Relaxed crystal structures

Y4ZnTe3 (Cmmm), relaxed in r2SCAN+rVV10:
{"group": "Cmmm", "cell": {"a": 8.854, "b": 12.197, "c": 4.176}, "sites": [["Y", "4g", 0.2705, 0, 0], ["Y", "4j", 0, 0.2645, 0.5], ["Zn", "2c", 0.5, 0, 0.5], ["Te", "2d", 0, 0, 0.5], ["Te", "4e", 0.25, 0.25, 0]]}

Y4ZnTe3 (Cmcm), relaxed in r2SCAN+rVV10:
{"group": "Cmcm", "cell": {"a": 4.222, "b": 49.055, "c": 4.258}, "sites": [["Y", "4c", 0, 0.0302, 0.25], ["Te", "4c", 0, 0.0942, 0.25], ["Y", "4c", 0, 0.1596, 0.25], ["Te", "4c", 0, 0.2227, 0.25], ["Y", "4c", 0, 0.2898, 0.25], ["Te", "4c", 0, 0.3524, 0.25], ["Y", "4c", 0, 0.4208, 0.25], ["Zn", "4c", 0, 0.4822, 0.25]]}

La2Te (Pnma), relaxed in r2SCAN+rVV10:
{"group": "Pnma", "cell": {"a": 8.415, "b": 4.462, "c": 10.548}, "sites": [["La", "4c", 0.1283, 0.25, 0.4493], ["La", "4c", 0.049, 0.25, 0.8405], ["Te", "4c", 0.2442, 0.25, 0.1544]]}

La2Te (I4/mmm), relaxed in PBEsol:
{"group": "I4/mmm", "cell": {"a": 4.545, "c": 17.742}, "sites": [["La", "4c", 0, 0.5, 0], ["La", "4e", 0, 0, 0.177], ["Te", "4e", 0, 0, 0.3615]]}
